Relaxed structures: P-4m2 Ga2AsP(112) [zincblende (110)] on Pna21 MgGeN2(010)

2 cells of Ga2AsP(112) on 3 of MgGeN2(010), with [1-10] along [100]; the film is strained by −0.8% and −1.3% in the plane and +0.6% along its normal. The learned potential PET-MAD placed the film on the substrate, for up to three pairs of terminations. DFT then relaxed up to 6 Å on each side of the interface, with the rest of the substrate held and the rest of the film rigid, and the same atoms of each slab alone.

The interface (24 As, 48 Ga, 36 Ge, 36 Mg, 72 N and 24 P atoms), relaxed in r2SCAN+rVV10:
240
Lattice="0 5.4905 0 -15.4853 0 0 0 0 56" pbc="T T F"
N -12.403 2.248 6.988
N -7.241 2.248 6.988
N -2.08 2.248 6.988
Mg -10.402 2.253 7.147
Mg -5.24 2.253 7.147
Mg -0.079 2.253 7.147
N -14.778 0.36 7.264
N -9.616 0.36 7.264
N -4.454 0.36 7.264
Ge -13.025 0.684 7.424
Ge -7.863 0.684 7.424
Ge -2.702 0.684 7.424
Mg -12.915 3.246 8.716
Mg -7.753 3.246 8.716
Mg -2.591 3.246 8.716
N -12.2 5.142 8.668
N -7.038 5.142 8.668
N -1.877 5.142 8.668
Ge -10.344 5.087 8.773
Ge -5.182 5.087 8.773
Ge -0.021 5.087 8.773
N -15.01 3.3 8.882
N -9.848 3.3 8.882
N -4.686 3.3 8.882
N -14.998 0.559 10.299
N -9.836 0.559 10.299
N -4.675 0.559 10.299
Ge -10.37 2.349 10.411
Ge -5.209 2.349 10.411
Ge -0.047 2.349 10.411
Mg -12.899 0.473 10.469
Mg -7.737 0.473 10.469
Mg -2.575 0.473 10.469
N -12.226 2.425 10.531
N -7.064 2.425 10.531
N -1.902 2.425 10.531
N -14.804 3.075 11.948
N -9.642 3.075 11.948
N -4.48 3.075 11.948
Ge -12.945 3.15 12.071
Ge -7.783 3.15 12.071
Ge -2.621 3.15 12.071
Mg -10.324 5.024 12.053
Mg -5.162 5.024 12.053
Mg 0 5.024 12.053
N -12.416 4.941 12.186
N -7.254 4.941 12.186
N -2.093 4.941 12.186
N -12.416 2.195 13.592
N -7.254 2.195 13.592
N -2.093 2.195 13.592
Ge -12.945 0.405 13.708
Ge -7.783 0.405 13.708
Ge -2.621 0.405 13.708
Mg -10.324 2.278 13.725
Mg -5.162 2.278 13.725
Mg 0 2.278 13.725
N -14.804 0.33 13.831
N -9.642 0.33 13.831
N -4.48 0.33 13.831
N -12.223 5.161 15.245
N -7.061 5.161 15.245
N -1.899 5.161 15.245
Mg -12.905 3.212 15.35
Mg -7.743 3.212 15.35
Mg -2.581 3.212 15.35
Ge -10.364 5.086 15.367
Ge -5.202 5.086 15.367
Ge -0.04 5.086 15.367
N -14.997 3.295 15.483
N -9.835 3.295 15.483
N -4.673 3.295 15.483
N -14.997 0.55 16.889
N -9.835 0.55 16.889
N -4.673 0.55 16.889
Mg -12.905 0.467 17.022
Mg -7.743 0.467 17.022
Mg -2.581 0.467 17.022
Ge -10.364 2.34 17.004
Ge -5.202 2.34 17.004
Ge -0.04 2.34 17.004
N -12.223 2.415 17.127
N -7.061 2.415 17.127
N -1.899 2.415 17.127
N -14.804 3.075 18.541
N -9.642 3.075 18.541
N -4.48 3.075 18.541
Mg -10.324 5.024 18.646
Mg -5.162 5.024 18.646
Mg 0 5.024 18.646
Ge -12.945 3.15 18.664
Ge -7.783 3.15 18.664
Ge -2.621 3.15 18.664
N -12.416 4.941 18.779
N -7.254 4.941 18.779
N -2.093 4.941 18.779
N -12.416 2.195 20.185
N -7.254 2.195 20.185
N -2.093 2.195 20.185
Ge -12.945 0.405 20.301
Ge -7.783 0.405 20.301
Ge -2.621 0.405 20.301
Mg -10.324 2.278 20.318
Mg -5.162 2.278 20.318
Mg 0 2.278 20.318
N -14.804 0.31 20.438
N -9.641 0.33 20.41
N -4.473 0.343 20.415
N -12.211 5.155 21.816
N -7.059 5.184 21.837
Mg -12.921 3.232 21.931
Mg -7.709 3.233 21.933
Ge -10.36 5.068 21.922
N -1.91 5.171 21.875
Mg -2.588 3.193 21.995
N -4.695 3.313 22.009
Ge -5.192 5.106 21.953
Ge -0.058 5.06 21.966
N -9.797 3.297 22.079
N -14.997 3.269 22.155
N -9.862 0.53 23.437
N -14.92 0.5 23.466
N -4.706 0.589 23.479
Mg -12.845 0.534 23.559
Mg -7.78 0.502 23.594
Ge -10.343 2.316 23.561
Ge -5.209 2.393 23.564
Mg -2.608 0.456 23.744
Ge -0.017 2.25 23.661
N -7.087 2.448 23.709
N -12.18 2.476 23.669
N -1.852 2.402 23.811
N -4.464 3.308 24.92
Mg -15.26 4.783 25.081
N -9.69 2.926 25.22
Mg -10.248 4.954 25.15
Mg -5.385 5.04 25.181
N -14.608 2.848 25.271
Ge -12.693 3.138 25.338
Ge -7.741 3.072 25.345
Ge -2.678 3.2 25.331
N -12.409 5.033 25.325
N -7.553 4.941 25.393
N -1.795 4.9 25.41
Ga -10.832 2.127 26.736
As -8.518 0.213 26.931
P -12.56 0.338 26.851
Ga -14.67 1.635 26.854
As -1.299 0.246 27.052
Ga -6.767 1.878 27.225
P -4.822 0.597 27.286
Ga -2.97 1.958 27.329
Ga -12.548 4.39 28.801
As -14.541 2.962 28.921
P -10.615 3.04 28.926
Ga -8.733 4.458 29.029
Ga -0.981 4.409 29.096
Ga -4.826 4.596 29.065
As -6.763 3.165 29.203
P -2.932 3.19 29.25
As -12.6 0.247 30.898
Ga -10.655 1.696 30.921
P -8.747 0.336 30.975
P -0.941 0.34 30.989
Ga -14.521 1.705 31.026
Ga -2.874 1.689 31.025
As -4.863 0.369 31.089
Ga -6.839 1.712 31.091
Ga -8.693 4.452 32.932
Ga -0.951 4.452 32.932
P -14.524 3.079 32.977
As -10.66 3.067 32.97
P -6.782 3.079 32.977
As -2.917 3.067 32.97
Ga -12.62 4.469 33.014
Ga -4.877 4.469 33.014
As -8.734 0.322 34.944
As -0.991 0.322 34.944
Ga -14.51 1.707 34.906
Ga -6.767 1.707 34.906
P -12.599 0.334 34.95
P -4.856 0.334 34.95
Ga -10.694 1.724 34.987
Ga -2.951 1.724 34.987
As -14.551 3.067 36.918
P -10.673 3.079 36.924
As -6.808 3.067 36.918
P -2.93 3.079 36.924
Ga -12.584 4.452 36.88
Ga -4.842 4.452 36.88
Ga -8.768 4.469 36.961
Ga -1.026 4.469 36.961
As -12.625 0.322 38.891
P -8.747 0.334 38.897
As -4.883 0.322 38.891
P -1.005 0.334 38.897
Ga -14.585 1.724 38.935
Ga -10.659 1.707 38.853
Ga -6.843 1.724 38.935
Ga -2.916 1.707 38.853
Ga -8.733 4.452 40.827
Ga -0.99 4.452 40.827
P -14.564 3.079 40.871
As -10.7 3.067 40.865
P -6.821 3.079 40.871
As -2.957 3.067 40.865
Ga -12.66 4.469 40.908
Ga -4.917 4.469 40.908
P -12.638 0.334 42.845
As -8.774 0.322 42.839
P -4.896 0.334 42.845
As -1.031 0.322 42.839
Ga -14.55 1.707 42.801
Ga -6.807 1.707 42.801
Ga -10.734 1.724 42.882
Ga -2.991 1.724 42.882
As -14.57 3.036 44.823
As -6.828 3.036 44.823
P -10.71 3.057 44.837
P -2.968 3.057 44.837
Ga -8.797 4.431 44.817
Ga -1.055 4.431 44.817
Ga -12.612 4.453 44.766
Ga -4.87 4.453 44.766
P -8.781 0.326 46.746
P -1.038 0.326 46.746
As -12.632 0.328 46.782
As -4.889 0.328 46.782
Ga -10.663 1.737 46.845
Ga -2.92 1.737 46.845
Ga -14.619 1.698 46.882
Ga -6.876 1.698 46.882
Ga -8.761 4.1 48.322
Ga -1.019 4.1 48.322
Ga -12.672 4.013 48.358
Ga -4.93 4.013 48.358
P -14.619 2.909 48.922
P -6.876 2.909 48.922
As -10.682 2.871 49.045
As -2.939 2.871 49.045

The strained slab of P-4m2 Ga2AsP(112) [zincblende (110)] alone (24 As, 48 Ga and 24 P atoms), relaxed in r2SCAN+rVV10:
96
Lattice="0 5.4905 0 -15.4853 0 0 0 0 35.84" pbc="T T F"
As -8.747 0.137 6.778
As -1.004 0.135 6.777
P -12.544 0.188 6.905
P -4.801 0.188 6.905
Ga -14.5 1.276 7.473
Ga -6.756 1.276 7.474
Ga -10.66 1.38 7.513
Ga -2.916 1.38 7.512
Ga -12.542 4.461 8.936
Ga -4.799 4.461 8.936
As -14.53 3.087 9.043
As -6.787 3.087 9.043
Ga -8.749 4.51 8.985
Ga -1.007 4.51 8.984
P -10.633 3.095 9.08
P -2.89 3.095 9.08
As -12.592 0.31 10.993
P -8.705 0.326 10.994
As -4.849 0.31 10.993
P -0.962 0.325 10.994
Ga -10.617 1.699 11.005
Ga -2.874 1.699 11.005
Ga -14.551 1.727 11.067
Ga -6.808 1.727 11.067
Ga -8.685 4.463 12.945
Ga -0.942 4.463 12.945
P -14.516 3.09 12.989
As -10.651 3.078 12.983
P -6.773 3.09 12.989
As -2.909 3.078 12.983
Ga -12.611 4.48 13.026
Ga -4.869 4.48 13.026
Ga -14.502 1.718 14.918
Ga -6.759 1.718 14.918
P -12.59 0.345 14.963
As -8.726 0.333 14.956
P -4.848 0.345 14.963
As -0.983 0.333 14.956
Ga -10.686 1.735 15
Ga -2.943 1.735 15
As -14.542 3.078 16.93
P -10.665 3.09 16.936
As -6.8 3.078 16.93
P -2.922 3.09 16.936
Ga -12.576 4.463 16.892
Ga -4.833 4.463 16.892
Ga -8.76 4.48 16.974
Ga -1.017 4.48 16.974
As -12.617 0.333 18.904
P -8.739 0.345 18.91
As -4.874 0.333 18.904
P -0.996 0.345 18.91
Ga -14.577 1.735 18.947
Ga -10.65 1.718 18.866
Ga -6.834 1.735 18.947
Ga -2.908 1.718 18.866
Ga -8.724 4.463 20.839
Ga -0.982 4.463 20.839
P -14.556 3.09 20.884
As -10.691 3.078 20.877
P -6.813 3.09 20.884
As -2.948 3.078 20.877
Ga -12.651 4.48 20.921
Ga -4.908 4.48 20.921
Ga -14.541 1.718 22.813
Ga -6.799 1.718 22.813
P -12.63 0.345 22.857
As -8.765 0.333 22.851
P -4.887 0.345 22.857
As -1.023 0.333 22.851
Ga -10.725 1.735 22.895
Ga -2.983 1.735 22.895
As -14.562 3.047 24.835
As -6.819 3.047 24.835
P -10.702 3.068 24.849
P -2.959 3.068 24.849
Ga -8.789 4.442 24.83
Ga -1.046 4.442 24.83
Ga -12.604 4.464 24.778
Ga -4.861 4.464 24.778
As -12.623 0.339 26.795
P -8.772 0.337 26.759
As -4.88 0.339 26.795
P -1.03 0.337 26.759
Ga -14.61 1.709 26.894
Ga -10.654 1.748 26.858
Ga -6.868 1.709 26.894
Ga -2.912 1.748 26.858
Ga -8.753 4.111 28.334
Ga -1.01 4.111 28.334
Ga -12.664 4.024 28.371
Ga -4.921 4.024 28.371
P -14.61 2.921 28.934
P -6.868 2.921 28.934
As -10.674 2.882 29.057
As -2.931 2.882 29.057

The interface (24 As, 48 Ga, 36 Ge, 36 Mg, 72 N and 24 P atoms), relaxed in r2SCAN+rVV10:
240
Lattice="0 5.4905 0 -15.4853 0 0 0 0 56" pbc="T T F"
N -14.822 3.072 7.044
N -9.66 3.072 7.044
N -4.499 3.072 7.044
Mg -10.384 4.936 7.194
Mg -5.223 4.936 7.194
Mg -0.061 4.936 7.194
N -12.392 4.948 7.328
N -7.23 4.948 7.328
N -2.068 4.948 7.328
Ge -13.157 3.316 7.462
Ge -7.996 3.316 7.462
Ge -2.834 3.316 7.462
N -12.4 2.194 8.699
N -7.238 2.194 8.699
N -2.076 2.194 8.699
Ge -12.953 0.418 8.813
Ge -7.791 0.418 8.813
Ge -2.629 0.418 8.813
Mg -10.339 2.266 8.793
Mg -5.177 2.266 8.793
Mg -0.015 2.266 8.793
N -14.804 0.328 8.932
N -9.643 0.328 8.932
N -4.481 0.328 8.932
N -12.224 5.176 10.353
N -7.062 5.176 10.353
N -1.9 5.176 10.353
Mg -12.904 3.223 10.494
Mg -7.742 3.223 10.494
Mg -2.58 3.223 10.494
Ge -10.366 5.089 10.478
Ge -5.204 5.089 10.478
Ge -0.042 5.089 10.478
N -15.007 3.295 10.588
N -9.845 3.295 10.588
N -4.683 3.295 10.588
N -14.997 0.55 11.998
N -9.835 0.55 11.998
N -4.673 0.55 11.998
Mg -12.905 0.467 12.131
Mg -7.743 0.467 12.131
Mg -2.581 0.467 12.131
Ge -10.364 2.34 12.113
Ge -5.202 2.34 12.113
Ge -0.04 2.34 12.113
N -12.223 2.415 12.236
N -7.061 2.415 12.236
N -1.899 2.415 12.236
N -14.804 3.075 13.65
N -9.642 3.075 13.65
N -4.48 3.075 13.65
Ge -12.945 3.15 13.773
Ge -7.783 3.15 13.773
Ge -2.621 3.15 13.773
Mg -10.324 5.024 13.755
Mg -5.162 5.024 13.755
Mg 0 5.024 13.755
N -12.416 4.941 13.888
N -7.254 4.941 13.888
N -2.093 4.941 13.888
N -12.416 2.195 15.294
N -7.254 2.195 15.294
N -2.093 2.195 15.294
Ge -12.945 0.405 15.41
Ge -7.783 0.405 15.41
Ge -2.621 0.405 15.41
Mg -10.324 2.278 15.427
Mg -5.162 2.278 15.427
Mg 0 2.278 15.427
N -14.804 0.33 15.532
N -9.642 0.33 15.532
N -4.48 0.33 15.532
N -12.223 5.161 16.947
N -7.061 5.161 16.947
N -1.899 5.161 16.947
Mg -12.905 3.212 17.052
Mg -7.743 3.212 17.052
Mg -2.581 3.212 17.052
Ge -10.364 5.086 17.069
Ge -5.202 5.086 17.069
Ge -0.04 5.086 17.069
N -14.997 3.295 17.185
N -9.835 3.295 17.185
N -4.673 3.295 17.185
N -14.997 0.55 18.591
N -9.835 0.55 18.591
N -4.673 0.55 18.591
Mg -12.905 0.467 18.724
Mg -7.743 0.467 18.724
Mg -2.581 0.467 18.724
Ge -10.364 2.34 18.706
Ge -5.202 2.34 18.706
Ge -0.04 2.34 18.706
N -12.223 2.415 18.829
N -7.061 2.415 18.829
N -1.899 2.415 18.829
N -14.804 3.075 20.243
N -9.642 3.075 20.243
N -4.48 3.075 20.243
Mg -10.324 5.024 20.348
Mg -5.162 5.024 20.348
Mg 0 5.024 20.348
Ge -12.945 3.15 20.366
Ge -7.783 3.15 20.366
Ge -2.621 3.15 20.366
N -12.435 4.944 20.462
N -7.257 4.941 20.475
N -2.081 4.939 20.486
N -12.428 2.2 21.863
N -7.265 2.196 21.889
N -2.074 2.2 21.882
Ge -12.903 0.404 22.004
Ge -7.792 0.407 21.989
Ge -2.614 0.42 21.985
Mg -5.183 2.247 21.993
Mg -15.473 2.268 22.039
N -4.458 0.332 22.099
Mg -10.321 2.274 22.059
N -14.787 0.31 22.215
N -9.635 0.307 22.175
N -12.16 5.129 23.485
N -7.014 5.17 23.491
Mg -12.941 3.226 23.604
Mg -2.588 3.234 23.636
Ge -5.173 5.01 23.582
N -1.944 5.206 23.562
Mg -7.693 3.24 23.68
N -4.67 3.235 23.695
Ge -10.314 5.017 23.731
Ge -0.1 5.069 23.721
N -9.744 3.251 23.836
N -15.076 3.276 23.853
N -12.212 2.225 25.14
N -4.764 0.448 25.168
N -9.562 0.507 25.238
Mg -7.437 0.626 25.223
N -15.22 0.526 25.346
Mg -13.024 0.469 25.259
Mg -2.668 0.574 25.303
Ge -10.407 2.215 25.274
Ge -5.026 2.41 25.413
Ge -0.117 2.374 25.421
N -2.003 2.515 25.532
N -6.987 2.574 25.541
Ga -12.549 3.809 26.34
P -7.078 3.694 26.832
Ga -4.869 4.756 26.79
As -2.456 3.78 26.909
Ga -9.175 5.131 27.029
Ga -0.338 5.127 27.092
P -14.571 3.226 27.299
As -10.489 3.289 27.412
As -4.761 0.86 28.748
As -12.491 0.515 28.834
Ga -6.816 2.291 28.847
Ga -2.737 2.277 28.948
P -8.622 0.772 29.022
P -0.896 0.79 29.058
Ga -14.373 1.954 29.245
Ga -10.631 1.941 29.355
As -6.635 3.511 30.936
P -2.886 3.529 30.944
Ga -8.62 4.844 30.934
Ga -0.963 4.846 30.943
Ga -4.736 5.025 30.899
As -14.427 3.54 31.031
P -10.575 3.537 31.049
Ga -12.469 4.948 30.981
P -12.51 0.77 32.943
As -8.632 0.758 32.937
P -4.767 0.77 32.943
As -0.889 0.758 32.937
Ga -10.599 2.143 32.899
Ga -2.856 2.143 32.899
Ga -14.415 2.161 32.981
Ga -6.672 2.161 32.981
P -14.436 3.516 34.917
As -10.558 3.503 34.911
P -6.693 3.516 34.917
As -2.815 3.503 34.911
Ga -12.524 4.889 34.873
Ga -4.782 4.889 34.873
Ga -8.598 4.906 34.954
Ga -0.855 4.906 34.954
Ga -14.45 2.143 36.846
Ga -6.708 2.143 36.846
As -12.484 0.758 36.885
P -8.619 0.77 36.891
As -4.741 0.758 36.885
P -0.876 0.77 36.891
Ga -10.524 2.161 36.928
Ga -2.781 2.161 36.928
Ga -8.633 4.889 38.82
Ga -0.891 4.889 38.82
As -14.409 3.503 38.858
P -10.545 3.516 38.864
As -6.667 3.503 38.858
P -2.802 3.516 38.864
Ga -12.449 4.906 38.902
Ga -4.707 4.906 38.902
P -12.47 0.77 40.838
As -8.592 0.758 40.832
P -4.728 0.77 40.838
As -0.85 0.758 40.832
Ga -10.559 2.143 40.794
Ga -2.816 2.143 40.794
Ga -14.375 2.161 40.875
Ga -6.632 2.161 40.875
P -14.396 3.516 42.812
As -10.518 3.503 42.806
P -6.654 3.516 42.812
As -2.776 3.503 42.806
Ga -12.485 4.889 42.767
Ga -8.558 4.906 42.849
Ga -4.742 4.889 42.767
Ga -0.815 4.906 42.849
Ga -14.422 2.145 44.733
Ga -6.68 2.145 44.733
As -12.464 0.728 44.79
P -8.582 0.748 44.804
As -4.722 0.728 44.79
P -0.839 0.748 44.804
Ga -10.495 2.123 44.784
Ga -2.752 2.123 44.784
As -14.403 3.51 46.749
P -10.511 3.508 46.713
As -6.66 3.51 46.749
P -2.769 3.508 46.713
Ga -12.416 4.88 46.849
Ga -8.629 4.919 46.812
Ga -4.673 4.88 46.849
Ga -0.886 4.919 46.812
Ga -14.362 1.705 48.325
Ga -6.62 1.705 48.325
Ga -10.531 1.791 48.288
Ga -2.788 1.791 48.288
P -12.416 0.601 48.889
P -4.673 0.601 48.889
As -8.61 0.562 49.011
As -0.867 0.562 49.011
